Relaxed structures from a DFT study of the reaction SiH3CH3(g) → SiH2CH3* + H* (dissociative adsorption) at two neighbouring rebonded atoms at a step's foot (bare Ge and bare Ge) on otherwise H-covered Si(001)-2×1 with rebonded SB steps

They can include metastable forms and reference structures, such as a clean host or a free molecule. Learned potentials proposed many of the starting structures, and made any amorphous part.

A slab (CGe2H96Si203), relaxed in r2SCAN+rVV10 with the first 128 atoms held:
302
Lattice="15.3748 0 0 0 30.7495 0 0 0 27.5" pbc="T T F"
H 1.922 0.789 6
H 5.766 0.789 6
H 9.609 0.789 6
H 13.453 0.789 6
H 1.922 3.055 6
H 5.766 3.055 6
H 9.609 3.055 6
H 13.453 3.055 6
H 1.922 4.633 6
H 5.766 4.633 6
H 9.609 4.633 6
H 13.453 4.633 6
H 1.922 6.899 6
H 5.766 6.899 6
H 9.609 6.899 6
H 13.453 6.899 6
H 1.922 8.476 6
H 5.766 8.476 6
H 9.609 8.476 6
H 13.453 8.476 6
H 1.922 10.742 6
H 5.766 10.742 6
H 9.609 10.742 6
H 13.453 10.742 6
H 1.922 12.32 6
H 5.766 12.32 6
H 9.609 12.32 6
H 13.453 12.32 6
H 1.922 14.586 6
H 5.766 14.586 6
H 9.609 14.586 6
H 13.453 14.586 6
H 1.922 16.164 6
H 5.766 16.164 6
H 9.609 16.164 6
H 13.453 16.164 6
H 1.922 18.43 6
H 5.766 18.43 6
H 9.609 18.43 6
H 13.453 18.43 6
H 1.922 20.007 6
H 5.766 20.007 6
H 9.609 20.007 6
H 13.453 20.007 6
H 1.922 22.273 6
H 5.766 22.273 6
H 9.609 22.273 6
H 13.453 22.273 6
H 1.922 23.851 6
H 5.766 23.851 6
H 9.609 23.851 6
H 13.453 23.851 6
H 1.922 26.117 6
H 5.766 26.117 6
H 9.609 26.117 6
H 13.453 26.117 6
H 1.922 27.695 6
H 5.766 27.695 6
H 9.609 27.695 6
H 13.453 27.695 6
H 1.922 29.961 6
H 5.766 29.961 6
H 9.609 29.961 6
H 13.453 29.961 6
Si 1.922 1.922 6.968
Si 5.766 1.922 6.968
Si 9.609 1.922 6.968
Si 13.453 1.922 6.968
Si 1.922 5.766 6.968
Si 5.766 5.766 6.968
Si 9.609 5.766 6.968
Si 13.453 5.766 6.968
Si 1.922 9.609 6.968
Si 5.766 9.609 6.968
Si 9.609 9.609 6.968
Si 13.453 9.609 6.968
Si 1.922 13.453 6.968
Si 5.766 13.453 6.968
Si 9.609 13.453 6.968
Si 13.453 13.453 6.968
Si 1.922 17.297 6.968
Si 5.766 17.297 6.968
Si 9.609 17.297 6.968
Si 13.453 17.297 6.968
Si 1.922 21.14 6.968
Si 5.766 21.14 6.968
Si 9.609 21.14 6.968
Si 13.453 21.14 6.968
Si 1.922 24.984 6.968
Si 5.766 24.984 6.968
Si 9.609 24.984 6.968
Si 13.453 24.984 6.968
Si 1.922 28.828 6.968
Si 5.766 28.828 6.968
Si 9.609 28.828 6.968
Si 13.453 28.828 6.968
Si 0 1.922 8.327
Si 3.844 1.922 8.327
Si 7.687 1.922 8.327
Si 11.531 1.922 8.327
Si 0 5.766 8.327
Si 3.844 5.766 8.327
Si 7.687 5.766 8.327
Si 11.531 5.766 8.327
Si 0 9.609 8.327
Si 3.844 9.609 8.327
Si 7.687 9.609 8.327
Si 11.531 9.609 8.327
Si 0 13.453 8.327
Si 3.844 13.453 8.327
Si 7.687 13.453 8.327
Si 11.531 13.453 8.327
Si 0 17.297 8.327
Si 3.844 17.297 8.327
Si 7.687 17.297 8.327
Si 11.531 17.297 8.327
Si 0 21.14 8.327
Si 3.844 21.14 8.327
Si 7.687 21.14 8.327
Si 11.531 21.14 8.327
Si 0 24.984 8.327
Si 3.844 24.984 8.327
Si 7.687 24.984 8.327
Si 11.531 24.984 8.327
Si 0 28.828 8.327
Si 3.844 28.828 8.327
Si 7.687 28.828 8.327
Si 11.531 28.828 8.327
Si 0 3.843 9.63
Si 3.843 3.843 9.63
Si 7.687 3.843 9.629
Si 11.531 3.843 9.629
Si 3.867 11.528 9.616
Si 7.676 11.525 9.626
Si 11.544 11.525 9.627
Si 15.352 11.528 9.615
Si 3.863 26.911 9.615
Si 7.668 26.911 9.615
Si 11.551 26.911 9.615
Si 15.355 26.911 9.615
Si 3.868 15.381 9.668
Si 7.662 15.381 9.669
Si 11.557 15.381 9.67
Si 15.351 15.382 9.667
Si 3.876 19.219 9.71
Si 7.654 19.219 9.71
Si 11.565 19.219 9.71
Si 15.343 19.219 9.71
Si 3.868 23.057 9.668
Si 7.662 23.057 9.668
Si 11.556 23.057 9.668
Si 15.35 23.057 9.668
Si 0.002 7.713 9.788
Si 3.842 7.714 9.789
Si 7.683 7.715 9.791
Si 11.537 7.715 9.791
Si 3.846 30.719 9.794
Si 7.685 30.719 9.794
Si 11.533 30.719 9.794
Si 15.373 30.719 9.794
Si 1.922 3.842 10.944
Si 5.765 3.841 10.944
Si 9.609 3.838 10.943
Si 13.453 3.841 10.944
Si 1.922 11.497 10.864
Si 9.61 11.494 10.908
Si 1.922 26.94 10.869
Si 9.609 26.942 10.868
Si 5.773 11.579 10.964
Si 13.448 11.578 10.963
Si 1.922 15.381 10.953
Si 9.609 15.387 10.955
Si 1.922 19.219 11.006
Si 9.609 19.224 11.003
Si 1.922 23.056 10.953
Si 9.609 23.06 10.951
Si 5.765 26.858 10.957
Si 13.453 26.858 10.957
Si 5.764 15.431 11.073
Si 13.456 15.431 11.072
Si 5.765 23.011 11.072
Si 13.454 23.011 11.072
Si 9.61 7.741 11.224
Si 1.922 7.755 11.231
Si 5.759 7.768 11.235
Si 13.461 7.768 11.235
Si 5.765 19.221 11.173
Si 13.454 19.221 11.173
Si 1.922 30.679 11.234
Si 5.765 30.659 11.245
Si 9.609 30.679 11.234
Si 13.453 30.659 11.245
Si 1.922 13.392 12.159
Si 9.61 13.409 12.179
Si 1.922 25.043 12.161
Si 9.609 25.046 12.16
Si 5.762 13.475 12.342
Si 13.459 13.475 12.339
Si 1.922 17.269 12.304
Si 9.61 17.279 12.303
Si 1.922 21.168 12.304
Si 9.609 21.174 12.302
Si 5.766 24.968 12.338
Si 13.453 24.968 12.338
Si 1.922 2.009 12.428
Si 5.765 2.002 12.427
Si 9.609 2.008 12.43
Si 13.453 2.002 12.427
Si 1.922 5.676 12.428
Si 5.764 5.68 12.425
Si 9.609 5.67 12.426
Si 13.455 5.68 12.424
Si 1.921 9.847 12.517
Si 9.612 9.801 12.531
Si 5.733 9.856 12.544
Si 13.487 9.855 12.542
Si 1.922 28.588 12.525
Si 9.609 28.59 12.524
Si 5.765 17.277 12.555
Si 13.455 17.277 12.555
Si 5.765 21.168 12.555
Si 13.454 21.168 12.555
Si 5.765 28.558 12.559
Si 13.453 28.558 12.559
Si -0.001 2.637 13.642
Si 3.845 2.637 13.642
Si 7.686 2.638 13.642
Si 11.533 2.638 13.642
Si -0.001 5.047 13.642
Si 3.845 5.047 13.642
Si 7.685 5.049 13.641
Si 11.534 5.049 13.641
Si 0.065 13.129 13.568
Si 3.779 13.129 13.568
Si 7.747 13.196 13.576
Si 11.475 13.195 13.572
Si 0.063 25.304 13.567
Si 3.781 25.304 13.567
Si 7.75 25.308 13.566
Si 11.469 25.308 13.566
Si 0.034 10.627 13.73
Si 3.81 10.627 13.728
Si 0.024 27.802 13.736
Si 3.82 27.802 13.736
Si 7.711 27.805 13.735
Si 11.507 27.805 13.735
Ge 7.697 10.615 13.775
Ge 11.526 10.615 13.775
Si 0.116 17.181 13.804
Si 3.728 17.181 13.804
Si 7.803 17.207 13.803
Si 11.417 17.207 13.803
Si 0.116 21.257 13.804
Si 3.728 21.257 13.804
Si 7.803 21.269 13.801
Si 11.416 21.269 13.801
Si 0.712 15.065 14.9
Si 3.132 15.065 14.9
Si 8.4 15.113 14.913
Si 10.822 15.111 14.911
Si 0.712 23.37 14.901
Si 3.132 23.37 14.901
Si 8.399 23.379 14.9
Si 10.82 23.379 14.9
H 0 2.11 15.039
H 3.844 2.11 15.039
H 7.686 2.112 15.04
H 11.533 2.112 15.039
H -0.001 5.574 15.039
H 3.845 5.574 15.039
H 7.688 5.578 15.037
H 11.531 5.577 15.037
Si 0.715 19.219 14.98
Si 3.129 19.219 14.98
Si 8.403 19.239 14.981
Si 10.817 19.239 14.981
H 0.046 10.135 15.139
H 3.796 10.134 15.137
H 0.04 28.294 15.146
H 3.804 28.294 15.146
H 7.727 28.296 15.145
H 11.491 28.296 15.145
H 9.607 9.498 15.818
H 0.228 15.066 16.313
H 3.617 15.066 16.313
H 7.908 15.11 16.324
H 11.314 15.108 16.322
H 0.227 23.37 16.314
H 3.617 23.37 16.314
H 7.913 23.375 16.313
H 11.305 23.375 16.313
H 0.222 19.219 16.39
H 3.623 19.219 16.391
H 7.907 19.234 16.39
H 11.313 19.234 16.39
H 8.699 12.299 16.625
H 10.466 12.325 16.582
C 9.601 11.943 17.127
Si 9.631 10.076 17.193
H 8.452 9.556 17.932
H 10.861 9.594 17.872
H 9.62 12.369 18.131
